Relaxed structures: MnCu3Te4

One point defect at a time was put into MnCu3Te4: Mn vacancy; Mn-on-Te antisite; O interstitial. The perfect cell has 32 atoms. Its lattice was held, and the atoms relaxed.

MnCu3Te4 (P-43m), spin-polarized, relaxed in r2SCAN:
{"group": "P-43m", "cell": {"a": 5.833}, "sites": [["Cu", "3c", 0, 0.5, 0.5], ["Mn", "1b", 0.5, 0.5, 0.5], ["Te", "4e", 0.2376, 0.2376, 0.7624]]}

A neutral Mn vacancy in MnCu3Te4 (P-43m), 32-atom cell, spin-polarized, relaxed in r2SCAN:
{"group": "I-43m", "cell": {"a": 11.667}, "sites": [["Cu", "12d", 0, 0.25, 0.5], ["Cu", "12e", 0, 0, 0.2522], ["Mn", "6b", 0, 0, 0.5], ["Te", "8c", 0.1205, 0.1205, 0.1205], ["Te", "24g", 0.131, 0.3679, 0.3679]]}

A neutral Mn vacancy in MnCu3Te4 (P-43m), 32-atom cell, spin-polarized, relaxed in PBEsol:
{"group": "I-43m", "cell": {"a": 11.477}, "sites": [["Cu", "12d", 0, 0.25, 0.5], ["Cu", "12e", 0, 0, 0.2519], ["Mn", "6b", 0, 0, 0.5], ["Te", "8c", 0.1257, 0.1257, 0.1257], ["Te", "24g", 0.1306, 0.3685, 0.3685]]}

A neutral Mn-on-Te antisite in MnCu3Te4 (P-43m), 32-atom cell, spin-polarized, relaxed in r2SCAN:
{"group": "R3m", "cell": {"a": 16.499, "c": 10.104}, "sites": [["Cu", "9b", 0.083, 0.166, 0.6695], ["Cu", "9b", 0.1081, 0.0541, 0.3244], ["Cu", "18c", 0.0027, 0.2557, 0.0076], ["Mn", "3a", 0, 0, 0.1049], ["Mn", "3a", 0, 0, 0.5358], ["Mn", "9b", 0.1667, 0.3335, 0.8356], ["Te", "9b", 0.0001, 0.5, 0.2437], ["Te", "9b", 0.0795, 0.1589, 0.9278], ["Te", "9b", 0.1761, 0.0881, 0.58], ["Te", "18c", 0.0028, 0.2392, 0.2619]]}

A neutral Mn-on-Te antisite in MnCu3Te4 (P-43m), 32-atom cell, spin-polarized, relaxed in PBEsol:
{"group": "R3m", "cell": {"a": 16.231, "c": 9.939}, "sites": [["Cu", "9b", 0.083, 0.1661, 0.6704], ["Cu", "9b", 0.1062, 0.0531, 0.3259], ["Cu", "18c", 0.0026, 0.2556, 0.0074], ["Mn", "3a", 0, 0, 0.107], ["Mn", "3a", 0, 0, 0.5427], ["Mn", "9b", 0.0024, 0.5012, 0.4991], ["Te", "9b", 0.079, 0.1581, 0.9287], ["Te", "9b", 0.1667, 0.3334, 0.5751], ["Te", "9b", 0.1771, 0.0885, 0.578], ["Te", "18c", 0.0978, 0.4303, 0.9291]]}

A neutral O interstitial in MnCu3Te4 (P-43m), 32-atom cell, spin-polarized, relaxed in r2SCAN:
{"group": "R3m", "cell": {"a": 16.499, "c": 10.104}, "sites": [["Cu", "9b", 0.0844, 0.1688, 0.6649], ["Cu", "9b", 0.1679, 0.0839, 0.3334], ["Cu", "18c", 0.0857, 0.4177, 0.6609], ["Mn", "3a", 0, 0, 0.5036], ["Mn", "9b", 0.1684, 0.3368, 0.8216], ["O", "3a", 0, 0, 0.9124], ["Te", "3a", 0, 0, 0.2442], ["Te", "9b", 0.0008, 0.5004, 0.2274], ["Te", "9b", 0.078, 0.156, 0.9176], ["Te", "9b", 0.1747, 0.0874, 0.5875], ["Te", "18c", 0.0059, 0.2544, 0.2502]]}

A neutral O interstitial in MnCu3Te4 (P-43m), 32-atom cell, spin-polarized, relaxed in PBEsol:
{"group": "R3m", "cell": {"a": 16.231, "c": 9.939}, "sites": [["Cu", "9b", 0.0852, 0.1704, 0.6654], ["Cu", "9b", 0.1695, 0.0847, 0.3319], ["Cu", "18c", 0.085, 0.4171, 0.6611], ["Mn", "3a", 0, 0, 0.5049], ["Mn", "9b", 0.1688, 0.3376, 0.8212], ["O", "3a", 0, 0, 0.9177], ["Te", "3a", 0, 0, 0.2498], ["Te", "9b", 0.0793, 0.1587, 0.9178], ["Te", "9b", 0.1667, 0.3333, 0.5598], ["Te", "9b", 0.1722, 0.0861, 0.5862], ["Te", "18c", 0.007, 0.2548, 0.2498]]}
